Relaxed structures: amorphous Ti79Bi21 oxide

A learned potential made each cell by melting and quenching, and DFT then relaxed it at 0 K.

A cell of the glass, with its volume free (Bi8O66Ti27), relaxed in r2SCAN+rVV10:
101
Lattice="10.6522 0 0 0 10.6522 0 0 0 10.6522" pbc="T T T"
Ti 4.163 5.429 0.135
Ti 0.41 8.692 0.154
O 2.063 9.638 0.208
O 2.733 4.163 0.332
O 7.765 3.324 0.403
O 1.282 1.938 0.604
Ti 8.184 9.802 0.556
O 3.85 0.61 0.85
Bi 3.93 8.921 0.939
O 10.466 4.016 1.119
O 6.462 10.236 1.241
O 9.08 0.845 1.561
O 8.368 8.394 1.62
O 6.061 2.03 1.946
Ti 1.641 3.453 1.857
O 4.365 5.876 1.858
Bi 9.986 5.957 1.983
O 0.41 8.732 2.002
Ti 6.967 3.745 2.186
O 7.638 5.549 2.179
Bi 6.532 7.377 2.329
O 2.789 7.952 2.563
O 3.109 2.837 2.783
O 1.593 5.157 2.755
Ti 6.126 0.52 2.958
O 0.454 2.296 3.141
Ti 9.271 1.511 3.182
Ti 3.31 6.244 3.298
O 4.699 9.997 3.266
O 8.275 3.14 3.372
O 5.657 4.018 3.425
Ti 1.27 8.69 3.591
O 7.749 0.357 3.758
O 4.931 6.864 4.049
O 9.714 5.211 4.106
O 2.132 10.361 4.064
Ti 4.219 3.2 4.224
O 7.115 8.115 4.326
O 10.181 0.356 4.38
O 10.376 8.143 4.429
O 5.325 1.332 4.607
O 3.299 4.718 4.624
O 2.099 7.126 4.606
Ti 1.128 1.386 4.672
Ti 3.921 10.648 4.824
Ti 8.423 4.498 5.146
Bi 8.817 9.39 5.118
O 2.899 1.842 5.24
Bi 0.996 5.028 5.252
O 7.142 5.723 5.522
Ti 6.015 7.17 5.526
O 0.262 2.879 5.641
O 4.366 9.002 5.686
O 8.003 2.776 6.04
O 5.234 3.4 6.103
Ti 2.904 7.672 6.216
O 1.594 8.959 6.335
O 4.434 6.31 6.396
O 1.059 0.744 6.525
O 9.601 4.77 6.572
Ti 6.448 2.082 6.655
O 4.062 0.499 6.964
O 1.899 6.4 7.058
O 6.775 0.168 7.166
Ti 9.902 2.881 7.291
O 2.933 3.56 7.302
Ti 4.6 4.766 7.254
O 6.256 8.066 7.311
Ti 2.575 1.596 7.364
O 9.547 9.407 7.415
Ti 0.724 9.8 7.626
Ti 4.906 9.531 7.665
O 9.257 1.28 7.86
O 3.558 8.208 8.061
O 6.125 5.374 8.182
O 6.468 2.752 8.339
Ti 8.182 10.45 8.333
O 0.785 2.825 8.378
O 1.846 0.228 8.67
Bi 9.815 6.178 8.661
O 9.019 3.93 8.811
O 3.612 5.292 8.869
Ti 2.316 6.963 8.898
O 0.95 8.245 8.863
Ti 2.223 3.862 9.095
Ti 6.635 7.24 9.083
O 3.267 2.108 9.245
O 1.077 5.343 9.185
O 5.041 10.054 9.327
Ti 7.131 4.241 9.458
O 7.654 8.811 9.51
O 7.858 6.013 9.799
O 7.765 0.691 9.879
O 5.418 7.099 10.324
O 9.921 9.949 10.252
Ti 2.406 0.833 10.422
Bi 5.637 1.37 10.436
Bi 9.673 2.336 10.5
O 5.605 4.299 10.642
O 2.851 7.03 10.615
O 10.266 7.009 10.636

A cell of the glass, with its volume free (Bi6O63Ti27), relaxed in r2SCAN+rVV10:
96
Lattice="10.5132 0 0 0 10.5132 0 0 0 10.5132" pbc="T T T"
O 3.064 1.088 0.192
O 5.589 10.277 0.209
O 4.356 5.687 0.638
Ti 2.809 6.929 0.633
O 5.146 2.703 0.817
O 7.073 4.524 0.787
O 8.103 8.982 0.768
O 10.5 10.053 0.811
Ti 1.363 0.737 0.889
Bi 3.14 3.688 1.086
O 9.253 6.586 1.06
Ti 6.367 8.816 1.063
O 1.577 8.169 1.429
Ti 10.162 8.208 1.443
O 1.965 5.598 1.588
O 0.7 2.178 1.724
O 6.367 6.951 1.72
O 4.006 7.959 1.735
O 7.31 2.241 1.882
Bi 8.642 0.367 1.998
O 2.243 0.068 2.483
O 6.463 9.957 2.622
Ti 5.852 2.929 2.666
O 4.677 4.509 2.83
Ti 4.783 6.344 2.775
Bi 8.345 5.744 2.893
Ti 2.632 8.939 2.893
O 10.084 4.427 2.973
O 9.584 9.003 3.02
O 0.086 6.905 3.149
Ti 0.27 2.895 3.428
O 4.964 1.677 3.6
Ti 1.408 5.687 3.575
O 2.027 3.659 3.674
O 9.854 1.308 3.887
O 6.992 3.876 3.933
O 3.13 6.66 3.897
O 4.218 9.149 4.009
Ti 5.583 10.346 4.214
O 5.889 6.424 4.263
O 1.563 8.59 4.429
O 8.549 7.165 4.81
Ti 10.22 8.224 4.753
O 6.76 9.261 5.07
Bi 3.073 2.56 5.279
Ti 5.986 4.571 5.295
O 0.789 5.635 5.26
O 0.043 3.058 5.372
O 4.251 4.256 5.603
Ti 6.932 7.558 5.629
Ti 3.372 8.005 5.578
O 9.616 9.855 5.595
Ti 10 1.26 5.781
O 5.603 0.926 5.943
O 3.061 9.726 6.096
Ti 0.109 4.571 6.648
O 6.425 5.835 6.571
O 4.988 7.962 6.615
O 6.577 3.374 6.688
O 8.859 4.902 6.724
O 10.421 7.859 6.746
O 1.089 1.025 6.78
O 8.503 1.332 6.833
O 2.457 7.049 6.784
O 2.09 3.799 6.887
Ti 6.652 1.507 7.23
O 7.525 8 7.349
Ti 2.46 10.394 7.588
Bi 9.056 9.45 7.748
Ti 7.408 4.757 7.809
O 10.432 3.111 7.966
Bi 3.601 5.302 7.956
O 3.255 1.559 8.062
O 6.834 10.248 8.106
Ti 1.065 7.495 8.155
Ti 5.758 8.772 8.185
O 0.403 5.663 8.262
Ti 1.764 2.619 8.391
O 1.397 9.318 8.523
O 4.176 9.787 8.561
O 5.84 1.958 8.984
O 7.957 3.362 8.976
O 5.658 4.932 8.975
O 7.972 6.005 9.219
O 2.657 6.88 9.336
O 2.659 3.89 9.434
Ti 9.691 2.694 9.63
Ti 4.545 0.774 9.704
O 0.773 1.611 9.675
O 10.435 7.64 9.724
Ti 9.682 5.917 9.841
O 5.927 7.792 9.766
O 8.469 1.509 10.416
Ti 6.222 5.901 10.405
Ti 6.917 2.729 10.511
O 10.072 4.211 10.488

A cell of the glass, with its volume free (Bi8O66Ti27), relaxed in r2SCAN+rVV10:
101
Lattice="10.6597 0 0 0 10.6597 0 0 0 10.6597" pbc="T T T"
Ti 9.535 2.797 0.125
O 10.53 6.178 0.116
O 10.161 0.849 0.155
O 8.613 4.373 0.301
O 2.262 1.349 0.464
O 9.586 8.831 0.536
O 4.115 10.131 0.486
O 5.405 1.504 0.557
Bi 6.256 3.633 0.851
Ti 6 10.494 0.861
Ti 1.071 0.206 1.028
O 0.432 3.563 1.232
O 4.021 3.847 1.337
O 3.784 7.742 1.29
Ti 5.675 6.828 1.62
O 6.802 8.264 1.608
O 7.723 0.173 1.67
O 2.195 5.675 1.839
O 1.968 9.314 1.866
O 9.114 2.4 2.007
O 6.939 5.55 2.036
Bi 9.16 5.735 2.064
Ti 3.662 9.936 2.577
O 5.489 10.006 2.626
O 0.649 0.997 2.742
Ti 2.35 7.345 2.692
O 6.637 2.659 2.778
Ti 3.392 4.562 2.828
Ti 0.168 2.877 2.928
O 0.483 7.272 2.857
O 4.652 6.047 3.006
O 3.32 0.899 3.246
Ti 7.932 1.539 3.224
Ti 7.196 9.054 3.297
O 1.983 3.362 3.567
O 8.484 7.515 3.691
O 9.362 9.941 3.74
O 10.043 4.41 3.766
O 3.555 8.542 3.794
Ti 10.27 8.368 4.042
O 4.409 3.554 4.181
O 7.081 0.029 4.32
O 2.681 6.238 4.263
O 6.074 8.051 4.346
O 9.571 1.965 4.393
O 1.082 9.446 4.437
Ti 0.18 0.317 4.614
Ti 3.131 2.09 4.613
O 7.635 4.691 4.736
Ti 4.397 7.018 4.792
Ti 5.975 3.906 5.094
O 7.269 2.317 5.189
O 1.689 1.258 5.396
O 4.545 1.122 5.56
Ti 8.93 3.481 5.556
Bi 0.761 5.433 5.558
O 5.457 5.692 5.591
Bi 7.683 6.811 5.669
Ti 6.256 0.721 5.821
O 10.257 7.716 5.759
O 0.14 3.397 6.197
O 9.341 5.379 6.347
O 3.646 7.531 6.41
O 10.432 0.03 6.494
O 2.903 3.185 6.535
O 8.275 8.989 6.617
O 5.733 9.738 6.749
O 5.656 3.327 6.819
Bi 3.53 9.796 6.948
Ti 10.119 9.041 7.212
O 8.468 3.225 7.361
Bi 1.174 2.116 7.508
O 1.422 8.555 7.53
O 7.017 0.926 7.599
O 1.407 5.694 7.661
Ti 4.068 3.717 7.867
Ti 2.496 7.113 7.94
Ti 7.185 9.499 8.018
O 4.093 5.536 8.235
Ti 7.009 2.588 8.34
O 6.696 7.709 8.286
O 3.629 0.571 8.637
O 6.957 4.913 8.63
Bi 9.267 5.154 8.613
O 9.908 7.57 8.592
O 9.061 9.978 8.736
Ti 5.77 6.242 8.814
O 3.863 8.474 8.817
O 5.23 2.823 9.158
O 2.81 3.048 9.153
O 10.588 3.414 9.301
O 7.945 2.147 9.875
O 2.028 7.107 9.867
Ti 3.821 1.59 10.041
O 6.887 9.945 9.959
Ti 0.15 7.863 10.097
O 1.341 9.51 10.177
Bi 1.694 4.785 10.528
Ti 3.051 8.708 10.463
Ti 8.76 10.276 10.538
O 5.482 6.193 10.572

A cell of the glass, with its volume free (Bi6O63Ti27), relaxed in r2SCAN+rVV10:
96
Lattice="10.4828 0 0 0 10.4828 0 0 0 10.4828" pbc="T T T"
O 1.233 9.095 0.09
O 7.094 0.582 0.175
Ti 5.506 1.389 0.282
O 1.921 5.546 0.329
O 10.19 3.503 0.509
Bi 7.862 6.699 0.506
O 3.312 8.192 0.457
O 8.893 8.728 0.939
O 4.904 9.982 1.112
O 9.787 5.716 1.331
O 2.64 3.196 1.537
O 6.023 7.727 1.496
O 2.361 10.466 1.596
Bi 8.59 0.437 1.851
O 7.489 5.025 1.933
Ti 3.23 1.608 2.013
O 5.093 1.994 1.952
O 8.096 2.596 1.986
Ti 2.205 8.582 2.05
Ti 9.127 4.072 2.205
Bi 2.178 5.071 2.482
O 0.902 7.388 2.472
O 4.494 5.193 2.652
Ti 5.326 9.26 2.74
O 3.719 7.893 2.991
O 7.019 9.909 3.086
O 0.394 3.741 3.169
Bi 6.257 3.665 3.164
O 2.274 1.63 3.706
O 4.298 0.016 3.771
O 1.555 9.325 3.796
O 9.445 9.443 3.85
Ti 4.874 6.493 3.882
O 8.507 4.063 4.189
Ti 0.255 7.842 4.206
O 5.977 8.026 4.212
O 9.722 1.529 4.319
O 8.867 7.039 4.368
Ti 7.757 8.633 4.399
Ti 0.848 2.606 4.522
O 6.403 5.528 4.487
Ti 2.723 10.431 4.723
O 6.965 1.754 4.803
O 1.387 6.705 5.104
O 4.69 3.018 5.218
O 3.887 5.894 5.314
O 2.04 3.814 5.424
Ti 8.468 2.618 5.537
Ti 7.973 5.606 5.482
Ti 9.813 10.43 5.503
O 1.158 0.813 5.861
Ti 5.494 1.422 5.884
O 3.002 8.851 5.874
O 8.082 9.427 5.95
O 0.08 8.758 5.976
O 10.278 3.304 6.065
O 3.656 0.729 6.258
Ti 3.72 4.121 6.278
Ti 2.736 7.051 6.447
O 7.714 4.014 6.581
O 7.153 6.753 6.639
O 5.724 10.023 6.609
O 8.906 1.115 6.697
O 9.823 5.981 6.685
Ti 0.664 4.688 6.9
Ti 4.146 9.461 7.331
Ti 2.132 1.341 7.447
O 6.176 1.96 7.42
O 2.485 5.329 7.399
O 4.407 7.552 7.415
Ti 10.265 7.64 7.548
O 3.219 2.855 7.666
O 5.121 4.707 7.651
O 1.501 7.577 7.8
Bi 7.506 10.361 7.995
Ti 6.032 6.549 8.093
O 9.45 9.2 8.306
O 2.513 10.248 8.34
Ti 6.87 3.621 8.402
O 0.798 1.839 8.48
O 0.245 4.342 8.641
O 8.298 2.631 8.944
O 7.26 5.304 8.99
O 6.648 7.973 9.134
O 4.652 9.57 9.185
Bi 3.767 4.35 9.46
O 9.991 7.007 9.465
Ti 9.952 2.341 9.609
O 5.666 3.065 9.839
O 4.861 6.3 9.8
Ti 10.03 9.149 10.101
Ti 0.242 5.396 10.243
Ti 2.999 10.006 10.216
O 9.809 0.613 10.311
O 3.593 1.323 10.398
Ti 5.101 8.047 10.425

A cell of the glass, with its volume free (Bi8O66Ti27), relaxed in r2SCAN+rVV10:
101
Lattice="10.7515 0 0 0 10.7515 0 0 0 10.7515" pbc="T T T"
O 6.789 1.418 0.072
O 3.405 3.943 0.076
O 2.671 9.528 0.11
Ti 8.965 4.782 0.322
Ti 8.563 1.589 0.646
Ti 4.064 8.283 0.562
Ti 2.432 0.51 0.737
O 5.737 7.305 0.83
Bi 10.153 9.453 0.809
O 5.507 9.755 1.033
Ti 7.018 8.559 1.079
Ti 5.405 0.99 1.227
O 9.97 2.886 1.226
O 10.133 5.841 1.182
O 0.723 0.337 1.572
O 7.667 4.653 1.63
O 8.402 10.572 1.559
O 2.187 2.269 1.867
Ti 3.39 3.618 1.899
O 8.54 7.899 1.87
O 5.121 2.742 2.017
O 2.209 5.046 2.135
O 3.662 0.229 2.267
O 7.682 2.182 2.376
Ti 0.315 2.062 2.462
O 3.816 8.162 2.507
O 5.169 5.264 2.714
Ti 6.586 3.743 2.771
Ti 9.902 6.93 2.752
O 0.291 8.286 2.768
O 6.138 0.237 3.044
Ti 4.76 9.759 3.142
O 9.818 1.193 3.45
O 6.161 8.27 3.408
Ti 7.91 0.663 3.541
Ti 4.875 6.737 3.657
O 0.211 5.696 3.797
Ti 1.947 4.95 3.941
O 3.278 3.594 3.952
O 0.863 3.01 4.062
O 1.523 0.375 4.413
O 3.114 6.444 4.388
O 8.8 9.928 4.395
O 6.81 3.771 4.515
O 8.95 6.838 4.463
Ti 2.691 1.924 4.696
Bi 2.034 8.64 4.749
O 4.078 9.774 4.83
Ti 10.465 0.047 4.983
O 7.268 1.265 5.118
O 4.487 1.586 5.158
Bi 7.468 8.298 5.26
O 5.747 6.606 5.361
Ti 10.277 5.976 5.604
Ti 6.298 2.596 5.935
O 1.309 4.769 5.859
O 10.2 1.438 6.034
Ti 0.353 3.107 6.123
O 0.997 7.138 6.063
O 9.603 4.329 6.161
O 0.148 9.491 6.235
O 2.117 2.304 6.334
Ti 4.623 0.115 6.431
O 5.309 4.133 6.61
O 5.872 9.655 6.791
O 3.007 8.473 6.9
Ti 6.07 5.681 7.026
Bi 2.863 5.995 7.047
O 9.575 6.974 7.075
O 7.7 2.708 7.348
O 5.499 1.531 7.418
O 7.714 5.275 7.727
O 7.177 7.733 7.745
Ti 0.301 8.095 7.699
O 3.348 0.133 7.766
O 10.724 3.042 7.981
Ti 9.046 3.923 8.12
O 2.399 4.491 8.533
O 5.025 6.105 8.454
Ti 2.971 9.26 8.508
Bi 0.17 0.815 8.565
O 1.634 7.018 8.583
Ti 6.401 9.228 8.624
O 7.151 0.094 8.714
O 1.137 9.554 8.718
Ti 6.819 1.951 8.842
Ti 8.507 6.917 8.819
Bi 3.515 2.589 8.899
O 9.91 8.038 9.223
O 9.806 5.209 9.274
O 4.68 8.868 9.348
O 5.642 3.265 9.351
O 8.441 3.02 9.799
O 1.72 1.412 9.926
O 7.539 8.603 10.104
O 7.703 5.948 10.244
O 9.64 0.558 10.261
Bi 1.648 5.488 10.287
Bi 5.479 5.325 10.438
O 4.132 1.195 10.718
O 3.383 6.737 10.721

A cell of the glass, with its volume free (Bi8O68Ti28), relaxed in r2SCAN+rVV10:
104
Lattice="10.9079 0 0 0 10.9079 0 0 0 10.9079" pbc="T T T"
O 2.547 3.638 0.056
O 6.611 4.06 0.168
Ti 0.773 0.17 0.403
O 3.204 7.324 0.427
Ti 9.616 6.948 0.489
O 0.29 7.852 0.553
O 8.849 8.884 0.645
Ti 4.63 8.622 0.725
O 10.018 5.201 0.916
Bi 3.88 1.737 1.047
Ti 0.693 3.8 0.988
O 6.049 1.531 1.081
O 6.398 9.231 1.175
O 1.223 1.882 1.344
O 1.66 5.43 1.3
O 8.28 2.313 1.403
O 5.9 6.358 1.448
O 10.175 0.303 1.553
O 1.646 10.106 1.593
Ti 6.613 3.322 1.816
O 8.541 6.847 2.081
Bi 1.743 7.812 2.053
O 4.849 3.374 2.401
O 4.118 8.743 2.508
Ti 8.302 8.943 2.522
Ti 9.018 1.099 2.608
O 7.677 4.484 2.721
O 10.732 3.766 2.769
Ti 9.474 5.247 2.813
O 7.805 10.724 2.91
O 3.659 0.767 2.989
Ti 6.825 6.373 3.153
O 9.87 8.767 3.254
O 0.125 6.225 3.433
Bi 1.446 0.933 3.469
O 6.883 8.147 3.583
Bi 5.198 10.203 3.622
O 2.209 3.043 3.672
Ti 1.191 4.655 3.922
O 2.868 5.561 4.123
O 9.709 1.368 4.336
O 8.559 5.962 4.385
Bi 4.147 3.632 4.546
O 5.832 5.555 4.49
O 7.337 2.667 4.942
O 0.773 9.488 5.111
Bi 10.231 7.75 5.169
O 3.839 9.818 5.257
O 0.438 4.421 5.478
Bi 3.285 7.202 5.523
O 8.637 9.363 5.63
O 1.796 0.974 5.708
Ti 8.597 1.682 5.829
O 4.663 1.555 5.864
Bi 7.398 4.679 5.887
Ti 3.422 0.285 6.34
O 1.477 6.703 6.479
Ti 0.605 10.508 6.547
O 2.908 4.27 6.594
O 9.084 3.078 6.846
O 8.502 6.952 6.947
O 5.929 8.445 6.89
Ti 7.761 8.62 6.922
O 9.915 0.522 7.121
O 5.594 3.642 7.134
Ti 1.145 4.989 7.121
O 4.34 6.246 7.148
O 7.319 0.838 7.154
Ti 5.691 1.644 7.554
O 0.026 8.976 7.633
O 2.147 10.426 7.589
O 0.797 3.044 7.877
Ti 4.154 4.42 7.939
O 10.326 5.205 7.881
O 4.493 0.263 8.038
Ti 5.237 7.459 8.223
O 6.628 6.151 8.543
Ti 9.889 3.459 8.558
O 3.727 8.504 8.56
O 8.213 9.206 8.629
Ti 8.942 0.175 8.676
O 3.563 2.838 8.666
Ti 8.644 6.139 8.677
O 2.051 5.295 8.978
O 8.475 4.441 9.247
Ti 3.202 10.093 9.158
O 6.093 2.129 9.287
O 8.898 1.871 9.372
Ti 1.876 2.725 9.352
Ti 0.072 8.783 9.387
O 10.049 7.13 9.485
O 4.522 5.385 9.822
O 10.3 10.51 9.845
O 1.973 0.999 9.926
O 1.652 9.401 9.979
O 5.718 7.934 10.093
O 0.098 3.334 10.229
O 7.453 10.87 10.173
O 7.907 6.82 10.439
Ti 7.281 1.734 10.539
Ti 7.35 8.986 10.536
Ti 2.787 5.535 10.597
Ti 6.249 5.809 10.618
O 4.118 10.186 10.856
